Relaxed surfaces of LaNi2 (Fd-3m)

Miller indices refer to the conventional cell with roughly a = 7.3 Å. A slab's termination, or an adsorbate's site, needn't be the most stable one. Unless it was free, the lattice is the bulk crystal's, which may come from another functional.

A (100) slab (16 La and 32 Ni atoms), relaxed in r2SCAN:
48
Lattice="7.3109 0 0 0 7.3109 0 0 0 30.2617" pbc="T T F"
La 0.914 6.397 8.128
Ni 0.141 1.706 9.007
Ni 1.687 3.778 9.007
Ni 3.533 5.624 9.007
Ni 5.605 7.17 9.007
La 3.241 1.414 9.058
La 5.897 4.069 9.058
Ni 5.497 1.814 10.615
Ni 3.642 3.669 10.615
Ni 1.762 5.549 10.69
Ni 0.066 7.245 10.69
La 0.914 2.742 11.412
La 4.569 6.397 11.412
Ni 1.857 0.029 12.417
Ni 3.646 1.818 12.375
Ni 5.493 3.665 12.375
Ni 7.282 5.454 12.417
La 6.417 0.894 13.325
La 2.722 4.589 13.325
Ni 3.664 0.01 14.219
Ni 1.838 1.836 14.219
Ni 7.301 3.647 14.219
Ni 5.475 5.473 14.219
La 4.569 2.742 15.101
La 0.914 6.397 15.16
Ni 0.008 1.818 16.042
Ni 1.82 3.666 16.042
Ni 3.645 5.491 16.042
Ni 5.493 7.303 16.042
La 2.761 0.934 16.936
La 6.377 4.549 16.936
Ni 5.512 1.798 17.844
Ni 3.626 3.685 17.844
Ni 7.301 0.009 17.887
Ni 1.837 5.474 17.887
La 0.914 2.742 18.849
La 4.569 6.397 18.849
Ni 1.841 0.013 19.646
Ni 3.721 1.893 19.572
Ni 5.417 3.59 19.572
Ni 7.297 5.47 19.646
La 6.897 0.414 21.203
La 2.242 5.069 21.203
Ni 3.796 0.122 21.254
Ni 1.95 1.968 21.254
Ni 7.189 3.515 21.254
Ni 5.342 5.361 21.254
La 4.569 2.742 22.134

A (100) slab (16 La and 32 Ni atoms), relaxed in r2SCAN with the first 18 atoms held:
48
Lattice="5.1696 0 0 0 10.3391 0 0 0 29.3479" pbc="T T F"
Ni 1.292 1.292 12.389
Ni 1.292 3.877 12.389
Ni 1.292 6.462 12.389
Ni 1.292 9.047 12.389
La 3.877 0 13.303
La 3.877 5.17 13.303
Ni 0 2.585 14.217
Ni 2.585 2.585 14.217
Ni 0 7.754 14.217
Ni 2.585 7.754 14.217
La 1.292 0 15.131
La 1.292 5.17 15.131
Ni 3.877 1.292 16.045
Ni 3.877 3.877 16.045
Ni 3.877 6.462 16.045
Ni 3.877 9.047 16.045
La 1.292 2.585 16.959
La 1.292 7.754 16.959
La 3.877 7.758 6.707
La 1.292 0.704 8.254
La 1.292 4.471 8.25
Ni 3.877 6.285 8.838
Ni 3.877 9.222 8.84
Ni 3.877 1.348 8.874
Ni 3.877 3.819 8.874
La 1.292 7.755 9.49
Ni 0.042 5.182 10.639
Ni 2.543 5.182 10.639
Ni 0.042 10.326 10.64
Ni 2.543 10.326 10.64
La 3.877 2.585 11.248
La 3.877 7.754 11.455
Ni 2.6 5.171 17.867
Ni 5.154 5.171 17.867
Ni 2.6 10.337 17.867
Ni 5.154 10.337 17.867
La 3.877 2.584 18.814
La 3.877 7.755 18.816
Ni 1.292 1.204 19.619
Ni 1.292 3.965 19.618
Ni 1.292 6.377 19.619
Ni 1.292 9.132 19.62
Ni 0.018 2.585 21.14
Ni 2.566 2.585 21.14
Ni 0.019 7.754 21.145
Ni 2.566 7.754 21.145
La 3.877 -0.001 21.175
La 3.877 5.17 21.175

A (111) slab (16 La and 32 Ni atoms), relaxed in r2SCAN with the first 26 atoms held:
48
Lattice="5.1696 0 0 0 8.9539 0 0 0 32.5237" pbc="T T F"
La 1.292 3.731 12.041
La 3.877 8.208 12.041
Ni 1.292 0.746 12.569
Ni 3.877 5.223 12.569
La 3.877 2.238 13.096
La 1.292 6.715 13.096
Ni 0 0 14.679
Ni 2.585 0 14.679
Ni 1.292 2.238 14.679
Ni 0 4.477 14.679
Ni 2.585 4.477 14.679
Ni 3.877 6.715 14.679
La 3.877 2.238 16.262
La 1.292 6.715 16.262
Ni 1.292 3.731 16.789
Ni 3.877 8.208 16.789
La 1.292 0.746 17.317
La 3.877 5.223 17.317
Ni 3.877 0.746 18.9
Ni 0 2.985 18.9
Ni 2.585 2.985 18.9
Ni 1.292 5.223 18.9
Ni 0 7.462 18.9
Ni 2.585 7.462 18.9
La 1.292 0.746 20.483
La 3.877 5.223 20.483
La 1.292 0.654 8.178
La 3.877 7.015 8.359
La 1.292 3.967 8.621
Ni 3.877 2.065 8.682
Ni 1.292 6.788 8.701
Ni 3.877 3.76 10.414
Ni 0.026 1.511 10.569
Ni 2.559 1.511 10.569
Ni 2.586 5.886 10.553
Ni 5.168 5.886 10.553
Ni 1.292 8.224 10.605
Ni 3.877 2.234 20.946
Ni 1.292 6.703 20.966
La 3.877 8.209 21.448
Ni 3.877 3.716 22.863
Ni 2.653 1.289 22.977
Ni 5.101 1.289 22.977
Ni 2.623 6.081 22.995
Ni 5.132 6.081 22.995
Ni 1.292 8.166 23.125
La 1.292 3.645 23.362
La 3.877 8.009 24.667

A (311) slab (20 La and 40 Ni atoms), relaxed in r2SCAN:
60
Lattice="8.9539 0 0 2.9846 9.899 0 0 0 26.6615" pbc="T T F"
La 3.755 2.841 7.505
Ni 5.116 5.099 8.222
La 9.822 6.599 8.436
La 7.782 1.922 8.645
La 6.335 7.58 8.919
Ni 1.977 2.188 9.07
Ni 2.795 4.574 9.097
Ni 7.39 4.648 9.094
Ni 9.05 9.439 9.141
Ni 3.646 6.928 9.163
Ni 4.322 9.623 9.181
Ni 9.559 3.965 10.017
Ni 11.167 8.744 10.122
La 4.066 0.588 10.449
La 5.243 4.782 10.763
Ni 8.184 5.736 11.09
Ni 8.933 8.059 11.087
Ni 6.859 0.72 11.184
Ni 2.941 3.136 11.201
Ni 7.523 3.109 11.211
Ni 4.512 8.084 11.167
La 0.872 1.021 11.38
La 2.209 6.113 11.468
Ni 6.675 7.465 12.104
Ni 5.256 2.438 12.309
La 9.679 3.732 13.054
La 11.273 8.823 13.229
Ni 3.731 4.275 13.331
Ni 4.482 6.755 13.295
Ni 8.9 6.768 13.291
Ni 5.223 9.224 13.331
Ni 2.979 1.794 13.366
Ni 7.516 1.781 13.371
La 8.128 9.625 13.432
La 6.736 4.817 13.607
Ni 2.205 6.111 14.353
Ni 0.787 1.084 14.557
La 5.253 2.436 15.193
La 6.59 7.529 15.281
Ni 2.95 0.465 15.494
Ni 4.52 5.413 15.461
Ni 8.892 5.44 15.451
Ni 9.556 7.829 15.477
Ni 7.483 0.49 15.574
Ni 8.232 2.813 15.572
La 2.219 3.767 15.899
La 3.396 7.961 16.213
Ni 8.233 9.704 16.54
Ni 6.856 4.584 16.644
Ni 3.816 1.621 17.499
Ni 6.125 8.825 17.48
Ni 10.35 9.009 17.52
Ni 9.025 3.901 17.568
Ni 4.667 3.976 17.564
Ni 5.485 6.361 17.592
La 1.127 0.969 17.742
La 8.634 6.627 18.016
La 6.593 1.95 18.226
Ni 2.345 3.45 18.439
La 3.707 5.708 19.157

A (110) slab (10 La and 20 Ni atoms), relaxed in r2SCAN with the first 8 atoms held:
30
Lattice="5.1696 0 0 0 7.3109 0 0 0 28.5639" pbc="T T F"
Ni 3.877 1.828 12.99
Ni 1.292 5.483 12.99
La 1.292 0.914 14.282
Ni 0 3.655 14.282
Ni 2.585 3.655 14.282
La 3.877 6.397 14.282
Ni 3.877 1.828 15.574
Ni 1.292 5.483 15.574
La 1.292 2.6 7.413
Ni 3.877 2.149 8.189
La 3.877 6.689 9.008
Ni 2.602 3.912 9.3
Ni 5.152 3.912 9.3
Ni 3.877 1.785 10.497
Ni 1.292 5.57 10.506
La 1.292 2.316 11.263
La 3.877 4.52 11.744
Ni 2.624 7.237 11.705
Ni 5.131 7.237 11.705
La 3.877 4.52 16.82
Ni 2.624 7.237 16.859
Ni 5.131 7.237 16.859
La 1.292 2.316 17.301
Ni 3.877 1.785 18.067
Ni 1.292 5.57 18.058
Ni 2.602 3.912 19.264
Ni 5.152 3.912 19.264
La 3.877 6.689 19.556
Ni 3.877 2.149 20.375
La 1.292 2.6 21.151

A (331) slab (28 La and 56 Ni atoms), relaxed in r2SCAN with the first 30 atoms held:
84
Lattice="5.1696 0 0 0 22.5336 0 0 0 27.3806" pbc="T T F"
Ni 0 1.779 12.013
Ni 2.585 1.779 12.013
Ni 1.292 7.412 12.013
Ni 0 13.046 12.013
Ni 2.585 13.046 12.013
Ni 3.877 18.679 12.013
La 1.292 10.377 12.642
La 3.877 21.644 12.642
Ni 3.877 3.854 12.852
Ni 1.292 15.121 12.852
La 3.877 8.598 13.061
La 1.292 19.865 13.061
Ni 1.292 0.296 13.69
Ni 0 5.93 13.69
Ni 2.585 5.93 13.69
Ni 3.877 11.563 13.69
Ni 0 17.197 13.69
Ni 2.585 17.197 13.69
La 1.292 3.261 14.319
La 3.877 14.528 14.319
Ni 1.292 8.005 14.529
Ni 3.877 19.272 14.529
La 3.877 1.482 14.739
La 1.292 12.749 14.739
Ni 3.877 4.447 15.368
Ni 0 10.081 15.368
Ni 2.585 10.081 15.368
Ni 1.292 15.714 15.368
Ni 0 21.348 15.368
Ni 2.585 21.348 15.368
La 1.292 2.548 7.568
La 3.877 7.362 7.982
Ni 3.877 3.021 8.075
La 1.292 19.378 8.122
Ni 2.598 4.936 8.809
Ni 5.156 4.936 8.809
La 1.292 10.564 8.874
Ni 3.877 10.267 8.961
Ni 1.292 21.867 9.009
Ni 0.005 16.161 9.051
Ni 2.58 16.161 9.051
La 3.877 0.356 9.32
La 3.877 13.266 9.305
Ni 1.292 6.865 9.556
Ni 3.877 18.235 9.575
Ni 3.877 3.194 10.412
Ni 2.623 8.744 10.395
Ni 5.132 8.744 10.395
Ni 1.292 14.427 10.394
Ni 2.614 20.231 10.38
Ni 5.141 20.231 10.38
La 1.292 17.544 10.945
La 1.292 4.012 11.118
La 3.877 6.111 11.096
Ni 3.877 10.989 11.242
Ni 1.292 22.332 11.277
La 3.877 15.681 11.432
La 3.877 7.445 15.948
Ni 1.292 0.794 16.104
Ni 3.877 12.137 16.138
La 3.877 17.016 16.284
La 1.292 19.115 16.263
La 1.292 5.582 16.436
Ni 2.614 2.895 17
Ni 5.141 2.895 17
Ni 1.292 8.699 16.986
Ni 2.623 14.383 16.986
Ni 5.132 14.383 16.986
Ni 3.877 19.932 16.968
Ni 3.877 4.892 17.805
Ni 1.292 16.261 17.824
La 3.877 0.237 18.061
La 3.877 9.86 18.076
Ni 0.005 6.966 18.33
Ni 2.58 6.966 18.33
Ni 1.292 1.259 18.371
Ni 3.877 12.86 18.419
La 1.292 12.563 18.506
Ni 2.598 18.191 18.571
Ni 5.156 18.191 18.571
La 1.292 3.749 19.258
Ni 3.877 20.105 19.306
La 3.877 15.765 19.398
La 1.292 20.578 19.812

A (210) slab (14 La and 28 Ni atoms), relaxed in r2SCAN with the first 16 atoms held:
42
Lattice="7.3109 0 0 -3.6554 8.1738 0 0 0 27.0833" pbc="T T F"
La 2.742 6.13 11.498
Ni 5.483 0.817 11.907
Ni 0 4.904 11.907
La 4.569 3.678 12.316
Ni 0 2.452 12.724
Ni -1.828 6.539 12.724
La 2.742 1.226 13.133
Ni 0 0 13.542
Ni 1.828 4.087 13.542
La 0.914 6.948 13.95
Ni 5.483 1.635 14.359
Ni 3.655 5.722 14.359
La -0.914 4.496 14.768
Ni 3.655 3.27 15.176
Ni -1.828 7.356 15.176
La 0.914 2.043 15.585
Ni -1.968 5.064 8.234
La -1.231 7.782 8.198
La 5.361 2.267 8.422
Ni 1.979 2.357 8.931
La 0.799 4.867 8.905
Ni 3.543 6.549 9.023
Ni 1.577 8.016 9.534
Ni 3.615 4.078 9.636
Ni 3.638 1.555 10.402
Ni -1.814 5.785 10.414
La 0.566 0.783 10.661
Ni -0.121 7.327 11.092
Ni 1.798 3.332 11.191
Ni 1.844 4.858 15.882
Ni 3.755 0.9 16.049
La 3.079 7.395 16.34
Ni 0.034 6.649 16.701
Ni 5.457 2.505 16.789
Ni 0.057 4.081 17.428
Ni 2.012 0.148 17.6
Ni 0.104 1.658 18.093
La 2.745 3.487 18.093
Ni 1.755 5.895 18.218
La -1.464 5.774 18.666
La 4.769 0.587 18.758
Ni 3.605 7.453 18.828
